Relaxed structures from a DFT study of CF4 adsorbed on Si0.5Ge0.5(100)-(2×1), with one Cl on each dimer atom

They can include metastable forms and reference structures, such as a clean host or a free molecule. Learned potentials proposed many of the starting structures, and made any amorphous part.

A slab (CCl8F4Ge28H16Si28), relaxed in r2SCAN+rVV10 with the first 32 atoms held:
85
Lattice="11.0667 0 0 0 11.0667 0 0 0 28" pbc="T T F"
H 3.596 0.844 5.008
H 9.13 0.837 5.006
H 4.705 1.918 5.013
H 10.255 1.961 5.027
H 0.814 3.579 5.035
H 6.37 3.603 5.013
H 1.926 4.693 5.019
H 7.489 4.716 5.039
H 9.122 6.337 5.039
H 3.593 6.367 5
H 4.722 7.495 5.027
H 10.248 7.492 5.04
H 0.82 9.111 5.042
H 6.348 9.117 5.04
H 1.931 10.231 5.012
H 7.464 10.232 5.009
Ge 2.767 0 5.954
Ge 8.3 0 5.954
Si 0 2.767 5.954
Ge 5.533 2.767 5.954
Ge 2.767 5.533 5.954
Si 8.3 5.533 5.954
Si 0 8.3 5.954
Si 5.533 8.3 5.954
Si 1.383 1.383 7.337
Ge 6.917 1.383 7.337
Si 4.15 4.15 7.337
Ge 9.683 4.15 7.337
Si 1.383 6.917 7.337
Si 6.917 6.917 7.337
Ge 4.15 9.683 7.337
Ge 9.683 9.683 7.337
Si 2.725 2.804 8.668
Si 0.047 5.513 8.697
Ge 5.537 5.533 8.717
Ge 2.753 8.28 8.735
Si 8.258 8.301 8.682
Si 5.546 11.048 8.71
Ge 0.001 0.044 8.757
Ge 8.331 2.743 8.78
Ge 4.114 1.383 9.987
Ge 9.659 6.897 9.986
Si 1.366 4.126 10.12
Si 6.937 4.163 10.062
Si 1.401 9.702 10.058
Si 9.715 1.401 10.215
Ge 4.163 6.922 10.208
Ge 6.904 9.665 10.156
Ge 5.537 2.774 11.369
Si 8.281 5.54 11.374
Ge 11.054 8.321 11.362
Si 2.769 11.056 11.375
Si 0.035 2.766 11.565
Ge 2.729 5.491 11.589
Si 5.537 8.307 11.629
Ge 8.336 11.061 11.611
Si 1.434 1.297 12.824
Si 6.969 6.846 12.846
Si 4.103 9.767 12.847
Ge 6.833 1.414 12.926
Ge 4.218 4.098 12.935
Ge 9.653 4.228 12.862
Ge 1.294 6.963 12.915
Si 9.773 9.628 12.89
Si 5.015 0.443 14.128
Ge 3.27 2.18 14.113
Ge 7.761 3.324 14.132
Si 6.039 5.095 14.123
Si 10.549 6.036 14.145
Ge 8.815 7.78 14.083
Ge 2.244 8.879 14.089
Si 0.479 10.608 14.076
Cl 11.05 0.067 15.992
Cl 5.566 5.632 16.04
Cl 5.501 10.993 16.047
Cl 2.721 2.683 16.143
Cl 11.009 5.543 16.075
Cl 8.271 8.327 16.104
Cl 2.743 8.396 16.136
Cl 8.27 2.846 16.177
F 5.247 8.243 18.133
F 6.886 9.453 18.858
F 6.96 7.301 19.057
C 6.169 8.361 19.077
F 5.579 8.451 20.259

A slab (CCl8F4Ge28H16Si28), relaxed in r2SCAN+rVV10 with the first 32 atoms held:
85
Lattice="11.0667 0 0 0 11.0667 0 0 0 28" pbc="T T F"
H 3.596 0.844 5.008
H 9.13 0.837 5.006
H 4.705 1.918 5.013
H 10.255 1.961 5.027
H 0.814 3.579 5.035
H 6.37 3.603 5.013
H 1.926 4.693 5.019
H 7.489 4.716 5.039
H 9.122 6.337 5.039
H 3.593 6.367 5
H 4.722 7.495 5.027
H 10.248 7.492 5.04
H 0.82 9.111 5.042
H 6.348 9.117 5.04
H 1.931 10.231 5.012
H 7.464 10.232 5.009
Ge 2.767 0 5.954
Ge 8.3 0 5.954
Si 0 2.767 5.954
Ge 5.533 2.767 5.954
Ge 2.767 5.533 5.954
Si 8.3 5.533 5.954
Si 0 8.3 5.954
Si 5.533 8.3 5.954
Si 1.383 1.383 7.337
Ge 6.917 1.383 7.337
Si 4.15 4.15 7.337
Ge 9.683 4.15 7.337
Si 1.383 6.917 7.337
Si 6.917 6.917 7.337
Ge 4.15 9.683 7.337
Ge 9.683 9.683 7.337
Si 2.725 2.804 8.667
Si 0.047 5.514 8.697
Ge 5.536 5.533 8.716
Ge 2.752 8.281 8.735
Si 8.259 8.301 8.682
Si 5.546 11.048 8.709
Ge 0.001 0.043 8.756
Ge 8.331 2.743 8.779
Ge 4.114 1.382 9.986
Ge 9.66 6.898 9.986
Si 1.366 4.125 10.12
Si 6.937 4.164 10.06
Si 1.4 9.702 10.059
Si 9.715 1.4 10.215
Ge 4.163 6.922 10.208
Ge 6.905 9.665 10.156
Ge 5.537 2.774 11.366
Si 8.28 5.541 11.372
Ge 11.054 8.322 11.366
Si 2.769 11.057 11.375
Si 0.035 2.765 11.565
Ge 2.728 5.491 11.589
Si 5.537 8.307 11.628
Ge 8.338 11.06 11.612
Si 1.434 1.296 12.825
Si 6.969 6.846 12.844
Si 4.103 9.767 12.846
Ge 6.833 1.414 12.925
Ge 4.218 4.097 12.931
Ge 9.653 4.228 12.859
Ge 1.295 6.963 12.918
Si 9.773 9.628 12.895
Si 5.015 0.444 14.126
Ge 3.27 2.181 14.112
Ge 7.761 3.324 14.129
Si 6.039 5.093 14.118
Si 10.546 6.035 14.144
Ge 8.812 7.779 14.087
Ge 2.249 8.878 14.093
Si 0.481 10.607 14.08
Cl 11.056 0.068 15.997
Cl 5.562 5.631 16.035
Cl 5.498 11 16.047
Cl 2.729 2.693 16.142
Cl 11.002 5.538 16.072
Cl 8.258 8.313 16.109
Cl 2.763 8.387 16.137
Cl 8.271 2.845 16.175
F 2.46 5.529 18.044
F 4.183 6.594 18.801
F 4.088 4.439 18.96
C 3.381 5.557 18.996
F 2.792 5.672 20.175

A slab (CCl8F4Ge28H16Si28), relaxed in r2SCAN+rVV10 with the first 32 atoms held:
85
Lattice="11.0667 0 0 0 11.0667 0 0 0 28" pbc="T T F"
H 3.596 0.844 5.008
H 9.13 0.837 5.006
H 4.705 1.918 5.013
H 10.255 1.961 5.027
H 0.814 3.579 5.035
H 6.37 3.603 5.013
H 1.926 4.693 5.019
H 7.489 4.716 5.039
H 9.122 6.337 5.039
H 3.593 6.367 5
H 4.722 7.495 5.027
H 10.248 7.492 5.04
H 0.82 9.111 5.042
H 6.348 9.117 5.04
H 1.931 10.231 5.012
H 7.464 10.232 5.009
Ge 2.767 0 5.954
Ge 8.3 0 5.954
Si 0 2.767 5.954
Ge 5.533 2.767 5.954
Ge 2.767 5.533 5.954
Si 8.3 5.533 5.954
Si 0 8.3 5.954
Si 5.533 8.3 5.954
Si 1.383 1.383 7.337
Ge 6.917 1.383 7.337
Si 4.15 4.15 7.337
Ge 9.683 4.15 7.337
Si 1.383 6.917 7.337
Si 6.917 6.917 7.337
Ge 4.15 9.683 7.337
Ge 9.683 9.683 7.337
Si 2.725 2.805 8.667
Si 0.046 5.514 8.697
Ge 5.537 5.533 8.716
Ge 2.753 8.28 8.735
Si 8.258 8.301 8.681
Si 5.546 11.048 8.709
Ge 0.001 0.044 8.756
Ge 8.331 2.743 8.779
Ge 4.114 1.383 9.985
Ge 9.659 6.897 9.986
Si 1.365 4.126 10.119
Si 6.937 4.164 10.061
Si 1.4 9.701 10.058
Si 9.714 1.4 10.215
Ge 4.163 6.922 10.208
Ge 6.904 9.665 10.155
Ge 5.537 2.774 11.366
Si 8.28 5.541 11.374
Ge 11.053 8.322 11.364
Si 2.769 11.056 11.372
Si 0.033 2.766 11.564
Ge 2.728 5.491 11.588
Si 5.537 8.306 11.627
Ge 8.337 11.061 11.612
Si 1.433 1.295 12.82
Si 6.968 6.846 12.846
Si 4.103 9.767 12.843
Ge 6.833 1.415 12.925
Ge 4.218 4.098 12.932
Ge 9.653 4.228 12.861
Ge 1.294 6.963 12.916
Si 9.772 9.628 12.893
Si 5.014 0.444 14.124
Ge 3.268 2.179 14.108
Ge 7.759 3.326 14.131
Si 6.036 5.096 14.122
Si 10.548 6.035 14.145
Ge 8.812 7.779 14.087
Ge 2.247 8.879 14.088
Si 0.479 10.608 14.076
Cl 11.052 0.066 15.994
Cl 5.548 5.629 16.037
Cl 5.496 10.999 16.045
Cl 2.715 2.679 16.137
Cl 11.016 5.545 16.073
Cl 8.258 8.314 16.11
Cl 2.76 8.402 16.136
Cl 8.273 2.848 16.176
F 2.789 5.346 17.985
C 2.642 6.16 19.019
F 1.456 6.745 18.955
F 3.593 7.082 18.993
F 2.731 5.466 20.142

A slab (CCl8F4Ge28H16Si28), relaxed in r2SCAN+rVV10 with the first 32 atoms held:
85
Lattice="11.0667 0 0 0 11.0667 0 0 0 28" pbc="T T F"
H 3.596 0.844 5.008
H 9.13 0.837 5.006
H 4.705 1.918 5.013
H 10.255 1.961 5.027
H 0.814 3.579 5.035
H 6.37 3.603 5.013
H 1.926 4.693 5.019
H 7.489 4.716 5.039
H 9.122 6.337 5.039
H 3.593 6.367 5
H 4.722 7.495 5.027
H 10.248 7.492 5.04
H 0.82 9.111 5.042
H 6.348 9.117 5.04
H 1.931 10.231 5.012
H 7.464 10.232 5.009
Ge 2.767 0 5.954
Ge 8.3 0 5.954
Si 0 2.767 5.954
Ge 5.533 2.767 5.954
Ge 2.767 5.533 5.954
Si 8.3 5.533 5.954
Si 0 8.3 5.954
Si 5.533 8.3 5.954
Si 1.383 1.383 7.337
Ge 6.917 1.383 7.337
Si 4.15 4.15 7.337
Ge 9.683 4.15 7.337
Si 1.383 6.917 7.337
Si 6.917 6.917 7.337
Ge 4.15 9.683 7.337
Ge 9.683 9.683 7.337
Si 2.725 2.804 8.668
Si 0.047 5.514 8.697
Ge 5.537 5.533 8.717
Ge 2.753 8.28 8.735
Si 8.258 8.301 8.682
Si 5.546 11.048 8.709
Ge 0.001 0.044 8.756
Ge 8.331 2.743 8.779
Ge 4.114 1.383 9.986
Ge 9.659 6.897 9.986
Si 1.365 4.126 10.12
Si 6.937 4.163 10.061
Si 1.4 9.702 10.058
Si 9.714 1.4 10.215
Ge 4.164 6.923 10.208
Ge 6.904 9.665 10.156
Ge 5.537 2.773 11.367
Si 8.28 5.54 11.374
Ge 11.054 8.322 11.363
Si 2.769 11.056 11.374
Si 0.034 2.766 11.565
Ge 2.729 5.491 11.588
Si 5.538 8.307 11.629
Ge 8.337 11.061 11.613
Si 1.434 1.297 12.823
Si 6.97 6.847 12.846
Si 4.104 9.768 12.845
Ge 6.833 1.415 12.927
Ge 4.219 4.099 12.931
Ge 9.654 4.228 12.861
Ge 1.295 6.963 12.914
Si 9.773 9.628 12.892
Si 5.014 0.446 14.127
Ge 3.269 2.183 14.111
Ge 7.76 3.326 14.132
Si 6.037 5.096 14.122
Si 10.551 6.035 14.145
Ge 8.816 7.779 14.086
Ge 2.247 8.879 14.088
Si 0.48 10.608 14.077
Cl 11.053 0.067 15.994
Cl 5.549 5.631 16.036
Cl 5.491 10.994 16.047
Cl 2.719 2.687 16.141
Cl 11.013 5.54 16.073
Cl 8.265 8.314 16.108
Cl 2.747 8.388 16.136
Cl 8.27 2.847 16.177
F 5.757 8.413 18.149
F 4.241 7.006 18.779
C 4.88 8.122 19.098
F 4.009 9.112 19.212
F 5.513 7.953 20.247
